Relaxed structures: amorphous Hf84Lu16 oxynitride with 25% N

A learned potential made each cell by melting and quenching, and DFT then relaxed it at 0 K.

A cell of the glass, with its volume free (Hf31Lu6N16O47), relaxed in r2SCAN+rVV10:
100
Lattice="10.8051 0 0 0 10.8051 0 0 0 10.8051" pbc="T T T"
Hf 9.142 2.685 0.124
O 2.806 3.76 0.13
Hf 0.892 4.501 0.103
N 9.248 8.701 0.207
Hf 5.97 2.724 0.323
O 10.514 6.179 0.37
N 7.911 4.595 0.48
Hf 5.134 7.775 0.531
Hf 0.402 9.992 0.502
Hf 8.512 6.614 0.643
Lu 3.602 0.394 0.705
O 3.737 6.192 0.719
Hf 8.063 10.408 0.802
O 6.123 9.69 1.028
N 7.571 1.65 1.265
N 10.544 3.276 1.634
O 1.61 0.486 1.734
O 5.587 4.235 1.716
O 9.901 0.269 1.808
O 4.403 2.124 1.789
Hf 3.607 4.155 1.997
N 1.083 8.667 1.976
O 1.6 5.107 2.088
N 6.57 7.01 2.231
O 4.289 8.145 2.341
Hf 2.366 7.046 2.504
O 9.069 6.057 2.646
Hf 7.198 4.994 2.67
Hf 0.294 1.628 2.845
O 3.947 10.549 2.826
O 7.944 9.94 2.89
Hf 5.91 9.653 3.1
Hf 10.671 4.822 3.156
Lu 9.829 8.292 3.311
Hf 7.882 1.436 3.353
O 3.693 5.665 3.422
Hf 2.002 9.798 3.434
O 3.259 3.265 3.791
Hf 4.096 1.466 3.879
N 8.021 3.42 3.885
O 0.501 6.698 3.85
Hf 5.111 7.018 3.999
O 1.881 1.019 4.124
N 6.1 0.774 4.159
O 0.316 3.248 4.237
O 9.667 1.104 4.334
N 2.795 8.081 4.283
O 6.207 5.289 4.45
N 0.436 9.499 4.87
N 5.674 8.778 5.012
O 9.029 7.979 5.269
Lu 3.565 4.563 5.509
O 3.84 0.535 5.652
Hf 6.896 3.774 5.694
Hf 1.392 7.586 5.664
Hf 9.986 2.557 5.847
O 1.825 5.599 5.833
O 4.496 6.398 5.951
Hf 5.698 10.608 6.116
Lu 1.742 0.408 6.178
O 5.082 3.094 6.153
O 9.803 4.509 6.315
Hf 9.577 9.745 6.265
O 8.067 2.325 6.488
O 7.707 10.378 6.587
O 1.008 2.496 6.843
Lu 8.893 6.476 6.802
O 1.984 9.073 7.109
O 7.241 5.034 7.189
Hf 5.198 7.703 7.187
N 10.127 0.723 7.294
O 0.173 6.742 7.348
Lu 0.956 4.636 7.532
O 7.104 7.709 7.514
O 4.64 9.555 7.647
O 5.977 1.175 7.659
O 3.176 4.032 7.842
O 9.635 8.712 7.996
O 2.785 0.973 8.073
Hf 8.016 1.071 8.15
Hf 4.462 2.394 8.217
Hf 0.582 1.53 8.82
Hf 2.848 9.74 8.814
O 4.463 7.008 8.936
O 8.872 6.398 9.149
Hf 7.985 8.532 9.123
Hf 7.274 4.683 9.215
Hf 0.103 7.195 9.347
N 7.734 2.726 9.365
N 1.589 5.761 9.387
N 10.781 3.314 9.497
N 5.346 4.034 9.483
Hf 3.601 5.297 9.546
O 7.468 10.395 9.542
O 1.196 8.776 9.772
O 1.749 0.308 10.104
O 9.821 0.809 10.09
O 4.758 1.49 10.052
O 6.836 7.275 10.305
O 3.878 9.263 10.495

A cell of the glass, with its volume free (Hf32Lu6N16O49), relaxed in r2SCAN+rVV10:
103
Lattice="10.8827 0 0 0 10.8827 0 0 0 10.8827" pbc="T T T"
O 6.975 0.754 0.024
O 1.169 7.421 0.647
Lu 10.006 3.154 0.7
O 7.19 6.659 0.705
N 4.581 5.111 0.884
O 6.899 9.224 0.924
O 3.063 2.347 1.099
Hf 6.673 2.65 1.196
N 4.536 7.873 1.217
Lu 8.423 10.748 1.439
O 9.507 7.583 1.647
N 2.203 10.475 1.56
O 9.925 5.1 1.658
O 1.866 5.217 1.745
N 8.445 2.031 2.175
O 0.462 2.459 2.253
O 6.927 4.374 2.344
Hf 8.226 6.131 2.283
O 5.483 1.499 2.357
Hf 3.741 6.318 2.357
Hf 0.336 6.658 2.428
Hf 3.456 0.967 2.696
Hf 5.877 8.678 2.669
O 10.216 10.676 2.735
Hf 1.136 9.634 3.06
Hf 1.648 3.803 3.262
O 2.198 7.597 3.255
O 7.398 10.214 3.284
O 7.494 7.66 3.496
O 4.72 10.234 3.481
Hf 9.988 1.753 3.573
O 5.066 7.095 3.753
O 10.732 8.204 3.918
O 3.235 5.08 4.052
N 0.564 5.409 4.105
N 2.958 2.381 4.161
O 8.572 5.443 4.228
Hf 6.204 0.649 4.326
Hf 7.154 3.917 4.296
N 2.269 10.675 4.277
Lu 9.141 9.582 4.54
O 5.741 2.574 4.65
O 0.394 2.98 4.822
O 8.793 2.958 5.045
N 10.385 0.524 5.23
Hf 2.005 6.515 5.187
Hf 6.618 7.06 5.358
Hf 4.036 3.713 5.475
Hf 10.05 4.773 5.53
N 5.927 5.011 5.459
O 5.764 8.961 5.538
Hf 3.767 9.742 5.452
O 7.772 0.463 5.63
Hf 1.505 1.237 5.632
O 5.028 0.458 5.997
O 8.217 8.372 6.144
O 0.304 6.411 6.448
N 2.887 8.081 6.352
O 3.108 5.385 6.538
Hf 9.325 1.673 6.647
O 2.489 2.711 6.822
N 8.473 5.695 6.904
N 2.694 10.803 6.941
O 5.684 6.878 7.202
Lu 7.002 9.971 7.173
O 4.99 3.106 7.287
O 10.309 3.666 7.346
Hf 9.672 7.408 7.295
O 0.312 1.324 7.582
Hf 6.2 4.825 7.565
N 10.542 9.289 7.631
Hf 4.013 1.326 7.695
O 7.634 3.282 7.775
Hf 3.785 6.84 7.837
Hf 1.636 9.176 7.808
N 8.544 0.665 8.264
O 5.706 0.396 8.546
Hf 1.046 3.012 8.562
Hf 8.898 4.784 8.776
O 4.595 5.274 9.006
O 2.03 7.352 8.954
Hf 7.133 1.867 9.145
O 7.184 8.916 9.086
Hf 10.364 10.79 9.092
N 9.877 6.688 9.247
O 2.896 2.067 9.271
O 7.099 5.55 9.321
O 4.548 8.103 9.448
O 2.137 4.568 9.518
N 1.492 10.123 9.582
O 10.65 4.258 9.817
Hf 0.826 6.112 10.045
O 0.339 1.736 10.174
Hf 5.813 9.922 10.236
O 5.528 2.818 10.265
O 8.177 3.15 10.43
Hf 3.77 3.753 10.525
Lu 8.607 8.018 10.541
Hf 5.497 6.466 10.559
O 4.012 10.666 10.562
O 9.534 9.952 10.679
Hf 2.151 0.784 10.769
Lu 2.825 8.736 10.873

A cell of the glass, with its volume free (Hf31Lu6N16O47), relaxed in r2SCAN+rVV10:
100
Lattice="10.8514 0 0 0 10.8514 0 0 0 10.8514" pbc="T T T"
O 10.627 9.721 0.133
O 1.092 4.252 0.178
N 0.537 6.906 0.24
Hf 7.055 7.046 0.266
O 8.216 0.356 0.521
Hf 4.946 1.992 0.559
Lu 2.37 8.347 0.657
O 3.009 1.652 0.771
Hf 8.617 2.384 0.865
Hf 10.367 5.362 0.934
Lu 6.116 10.032 1.242
N 4.486 3.892 1.34
O 7.774 8.397 1.626
Hf 9.31 9.838 1.692
O 1.982 10.298 1.793
O 4.387 8.978 1.929
N 6.022 6.352 1.952
Lu 2.38 4.391 2.098
O 8.677 5.43 2.1
N 5.239 0.971 2.239
O 9.863 2.863 2.455
O 7.292 3.021 2.501
Hf 3.172 0.749 2.679
O 0.473 5.394 2.72
O 2.284 7.336 2.712
O 2.168 2.506 3.044
Hf 5.659 4.288 2.958
Hf 4.336 7.299 2.964
O 9.84 8.167 2.965
O 7.682 10.578 3.006
O 10.254 10.824 3.107
Hf 7.932 6.909 3.205
O 3.89 5.355 3.717
Hf 8.854 4.007 3.838
Lu 0.386 1.741 3.902
Hf 0.521 7.084 3.961
Hf 6.524 1.237 4.058
O 7.023 5.265 4.256
O 2.136 0.178 4.39
O 5.301 2.934 4.397
O 9.43 6.061 4.633
O 7.709 8.262 4.721
Hf 9.215 9.924 4.659
O 4.987 10.646 4.749
O 10.384 3.382 5.045
N 4.637 7.854 4.957
N 7.836 2.677 5.085
O 2.006 7.997 5.233
O 1.418 5.572 5.259
Hf 3.208 9.662 5.288
O 10.259 0.625 5.644
N 10.369 8.493 5.639
N 7.577 0.028 5.652
Hf 3.335 6.227 5.73
Hf 6.211 9.245 5.753
Lu 6.37 4.09 6.072
O 1.689 2.464 6.299
Hf 8.847 7.236 6.378
Hf 0.591 4.235 6.521
Hf 8.6 1.594 6.623
O 4.215 4.603 6.613
O 7.586 5.707 6.999
Hf 0.865 0.68 7.147
N 2.339 9.983 7.067
Hf 1.036 8.273 7.165
O 7.434 8.488 7.282
N 4.705 1.561 7.446
O 2.48 6.716 7.476
O 5.112 9.536 7.494
Hf 3.298 3.032 7.656
O 7.462 3.196 7.796
O 9.932 4.139 7.854
N 10.075 6.809 7.966
N 10.194 1.628 8.107
O 10.73 9.871 8.251
O 7.722 0.554 8.398
N 1.671 4.202 8.365
Hf 3.762 10.761 8.522
Hf 8.464 5.185 8.717
O 2.147 1.373 8.751
Hf 6.173 1.974 8.781
Hf 6.687 9.596 8.868
O 1.39 8.046 9.181
Hf 0.101 3.11 9.44
O 4.524 3.357 9.39
Hf 9.507 0.18 9.501
Hf 1.822 6.027 9.488
Hf 10.247 7.989 9.727
O 8.469 9.125 9.731
O 6.599 5.581 9.751
N 5.459 0.325 9.965
O 2.927 9.891 10.08
O 9.29 3.969 10.421
O 8.896 6.5 10.403
O 5.954 8.474 10.364
Hf 4.833 4.982 10.55
O 6.827 2.687 10.67
N 3.398 6.325 10.681
Lu 1.507 0.446 10.83
N 10.422 1.59 10.768

A cell of the glass, with its volume free (Hf32Lu6N16O49), relaxed in r2SCAN+rVV10:
103
Lattice="10.9395 0 0 0 10.9395 0 0 0 10.9395" pbc="T T T"
N 9.816 10.57 0.042
O 7.104 0.105 0.209
O 1.707 1.766 0.232
Hf 8.683 6.553 0.203
Hf 5.449 7.322 0.203
O 1.772 7.402 0.528
Hf 0.087 8.643 0.532
O 8.889 4.537 0.739
O 5.55 2.292 0.905
Hf 3.469 2.41 1.023
Lu 5.13 10.483 1.039
O 6.853 6.01 1.11
Hf 6.798 3.851 1.205
O 8.503 8.392 1.244
O 3.127 4.437 1.346
Hf 8.784 1.04 1.386
Hf 1.333 5.734 1.575
N 10.21 6.532 1.693
Lu 1.215 0.156 1.782
O 3.365 0.466 1.836
N 5.249 8.033 2.159
N 8.049 2.798 2.419
O 10.526 1.522 2.502
N 0.134 9.31 2.456
Hf 9.528 4.482 2.777
O 5.722 4.56 2.814
O 8.367 10.662 2.885
O 5.56 0.273 3.08
O 2.737 6.319 3.078
Hf 9.445 8.295 3.128
N 2.958 2.495 3.245
Hf 6.465 6.62 3.199
N 0.636 4.577 3.275
O 2.702 9.678 3.487
Hf 3.83 4.398 3.58
O 8.136 5.394 3.814
Hf 3.791 7.94 3.829
Hf 3.728 0.478 3.904
Hf 0.994 2.571 3.905
O 7.511 8.144 4.131
O 10.838 7.371 4.332
Hf 6.861 10.24 4.281
Hf 9.572 0.754 4.411
N 0.925 0.509 4.482
O 9.816 2.993 4.532
Lu 7.059 3.273 4.505
Hf 0.957 9.208 4.566
N 5.197 6.649 4.763
N 9.655 9.652 4.834
O 4.956 3.222 4.943
N 7.438 1.148 5.036
Hf 1.188 5.984 4.968
O 4.893 9.713 4.983
O 2.89 4.803 5.332
N 2.408 7.652 5.415
O 3.314 0.618 5.947
O 1.159 2.747 5.954
Lu 6.923 7.611 6.362
O 7.247 9.81 6.367
Hf 10.184 3.488 6.525
O 8.121 3.656 6.524
N 9.732 0.915 6.648
N 10.923 5.375 6.595
O 0.74 9.64 6.587
Hf 1.237 0.758 6.672
Lu 3.576 3.088 6.684
Lu 3.945 6.466 6.677
Hf 9.699 9.642 6.812
Hf 7.514 0.837 7.049
Hf 4.498 10.103 7.046
O 9.128 7.715 7.187
O 5.045 8.228 7.337
O 6.241 5.844 7.389
O 5.524 3.08 7.807
O 3.157 4.841 7.899
O 5.669 0.455 8.013
O 2.482 1.765 8.025
Hf 7.094 4.295 8.138
Hf 10.526 6.641 8.169
O 3.017 9.895 8.375
O 10.449 2.911 8.461
O 8.52 10.348 8.528
O 0.515 0.274 8.608
O 1.431 7.278 8.641
O 7.763 1.973 8.769
O 9.087 5.377 9.148
Hf 9.731 1.002 9.185
Hf 2.305 0.548 9.639
Hf 5.665 2.017 9.59
Hf 2.88 4.84 9.819
Hf 2.703 8.371 9.82
O 9.818 7.844 9.931
O 3.943 3.219 10.04
O 6.659 3.899 10.091
O 3.942 6.499 10.111
O 7.126 7.722 10.097
Hf 10.197 3.94 10.157
O 4.228 0.761 10.355
Hf 8.185 9.507 10.372
O 4.587 8.988 10.518
N 0.955 4.823 10.602
O 9.598 2.188 10.849
N 1.657 9.847 10.799

A cell of the glass, with its volume free (Hf31Lu6N16O47), relaxed in r2SCAN+rVV10:
100
Lattice="10.9663 0 0 0 10.9663 0 0 0 10.9663" pbc="T T T"
N 1.656 0.696 0.104
O 4.182 2.645 0.193
O 6.117 5.471 0.228
N 4.65 10.561 0.172
O 7.355 2.842 0.253
O 10.018 2.339 0.461
Hf 7.94 4.75 0.474
O 7.558 0.169 0.589
O 1.136 6.235 0.651
O 1.835 9.005 0.941
N 1.286 3.48 1.032
N 9.6 5.968 1.142
Lu 5.825 1.449 1.202
Hf 2.821 7.232 1.205
O 7.488 8.663 1.177
O 3.533 5.239 1.357
Hf 2.919 10.718 1.351
N 4.872 7.729 1.788
Hf 3.181 3.243 1.883
Hf 0.16 4.911 2.114
Hf 0.313 1.76 2.205
Hf 5.397 5.625 2.163
O 7.4 5.517 2.4
O 9.612 0.615 2.535
O 3.852 1.216 2.491
Hf 8.598 7.292 2.466
Hf 7.935 10.376 2.612
O 5.116 3.635 2.734
O 9.622 8.978 2.716
O 1.507 10.933 2.888
N 10.144 3.298 3.081
N 6.872 1.142 3.192
N 1.989 2.754 3.48
O 2.903 7.709 3.584
O 7.024 8.774 3.737
Hf 5.011 8.232 3.759
N 0.67 5.446 3.989
Hf 8.857 1.937 4.113
O 5.489 6.297 4.071
Lu 10.731 10.221 4.122
Hf 5.789 2.545 4.344
O 7.621 3.525 4.296
Hf 2.575 0.996 4.411
O 0.146 1.351 4.474
N 8.832 6.767 4.471
N 4.113 9.88 4.669
O 8.641 10.713 4.698
Hf 0.51 3.453 4.781
Hf 7.198 5.435 5.051
O 0.235 8.426 5.166
O 4.286 1.547 5.29
Hf 2.49 8.616 5.349
Hf 10.654 6.448 5.44
O 5.579 4.125 5.694
Hf 8.108 8.538 5.673
O 1.643 10.524 5.705
O 6.602 1.579 6.229
N 9.539 2.25 6.197
O 1.786 2.583 6.186
O 6.761 7.214 6.214
Hf 5.148 10.844 6.215
O 0.095 4.678 6.556
O 6.971 9.975 6.608
N 8.038 4.788 6.834
O 1.396 7.208 6.761
O 3.761 8.132 6.814
O 9.953 10.38 6.805
Hf 8.27 0.635 7.035
Lu 0.554 0.954 7.119
N 9.356 7.625 7.197
Hf 0.041 8.69 7.401
Hf 6.292 3.492 7.466
Hf 9.461 3.682 7.679
Hf 1.76 4.041 7.721
O 4.151 10.866 7.823
Lu 7.501 6.594 8.197
N 3.108 5.27 8.363
Hf 2.884 7.241 8.373
O 7.887 2.492 8.459
O 6 5.136 8.564
O 0.963 10.251 8.555
O 2.039 2.301 8.724
O 4.892 2.733 8.656
O 10.288 1.887 8.836
O 8.043 10.904 8.939
O 0.302 4.42 9.182
O 0.968 7.734 9.202
Lu 3.753 1.109 9.452
O 6.844 8.282 9.553
O 8.804 5.359 9.661
Lu 4.51 4.556 9.918
Hf 8.635 1.498 10.235
Hf 10.641 6.319 10.231
Hf 0.736 2.498 10.298
N 3.723 7.53 10.285
O 9.88 8.241 10.357
Hf 8.282 9.455 10.397
Hf 0.59 9.714 10.41
O 9.922 10.751 10.694
Hf 5.325 8.606 10.92

A cell of the glass, with its volume free (Hf32Lu6N16O49), relaxed in r2SCAN+rVV10:
103
Lattice="11.07 0 0 0 11.07 0 0 0 11.07" pbc="T T T"
O 8.154 0.726 0.083
O 10.1 4.007 0.07
Hf 5.877 0.734 0.268
Hf 6.724 4.138 0.336
N 4.459 10.285 0.289
Hf 3.961 6.035 0.472
O 2.979 4.338 0.89
O 11.022 6.553 0.946
O 9.491 9.337 0.902
O 1.393 9.14 1.359
Lu 1.654 0.833 1.464
O 10.551 0.934 1.498
Hf 9.339 5.513 1.499
Hf 5.298 8.835 1.478
O 5.368 4.907 1.715
O 8.078 3.803 1.888
Hf 8.815 10.978 1.916
N 4.832 1.165 2.032
N 3.707 7.433 1.987
Hf 4.203 3.094 2.087
N 6.887 10.084 2.129
O 6.455 7.384 2.336
Lu 10.636 8.3 2.395
O 2.23 2.544 2.62
O 9.01 7.008 2.849
Hf 2.629 8.915 3.059
O 1.998 10.846 3.266
O 4.629 9.651 3.375
N 8.084 1.081 3.514
Hf 5.935 0.498 3.553
Lu 5.012 6.234 3.565
Hf 7.65 8.458 3.555
O 9.355 9.724 3.604
Hf 7.829 3.095 3.773
O 10.962 4.21 3.773
O 3.753 4.29 3.805
O 1.103 7.873 3.839
N 5.901 2.696 3.921
Hf 1.823 3.741 4.3
O 8.316 4.94 4.573
O 6.37 7.629 4.942
O 10.856 0.408 5.139
N 3.82 7.381 5.125
O 7.145 9.971 5.099
Hf 8.904 0.282 5.198
Hf 1.749 0.325 5.252
O 2.7 9.54 5.334
O 4.945 0.43 5.438
N 2.755 2.231 5.436
Hf 4.791 9.179 5.354
Hf 4.676 3.212 5.483
O 5.619 5.105 5.458
O 2.172 5.416 5.484
O 8.968 2.496 5.586
Hf 10.121 4.421 5.6
Hf 1.778 7.529 5.701
O 8.683 7.497 6.145
Hf 7.424 5.925 6.181
O 0.006 6.209 6.293
O 0.685 3.538 6.454
Hf 4.327 6.14 6.787
O 0.628 8.7 6.947
O 6.107 2.712 7.045
O 7.712 0.611 7.064
N 8.722 4.664 7.197
Lu 7.367 8.909 7.183
N 1.667 0.461 7.324
O 5.162 9.634 7.345
Hf 5.641 0.63 7.364
N 3.78 4.247 7.391
Hf 2.328 2.32 7.554
Hf 8.179 2.689 7.594
Hf 1.512 5.157 7.564
O 2.584 6.883 7.588
N 6.091 6.768 7.654
Hf 10.164 7.489 7.673
O 9.317 9.452 7.786
O 4.13 1.725 8.238
Hf 0.829 10.105 8.427
O 8.586 6.828 8.787
O 9.707 2.708 8.885
Hf 5.194 3.456 8.946
O 1.731 3.697 8.944
O 11.019 5.716 8.853
O 5.804 0.151 9.32
N 7.274 3.677 9.322
Hf 9.153 4.853 9.378
O 7.003 8.88 9.439
N 2.398 9.338 9.524
Hf 6.708 6.88 9.626
O 10.827 8.424 9.552
Hf 4.481 9.485 9.564
O 10.625 0.122 9.662
Lu 8.982 9.767 9.961
O 5.301 5.28 10.101
O 2.329 6.351 10.412
O 5.038 7.762 10.646
Hf 10.251 1.82 10.683
Hf 1.311 8.032 10.725
Lu 1.181 4.44 10.847
O 1.087 2.191 10.936
N 5.259 2.692 10.956
N 8.017 5.806 11.06
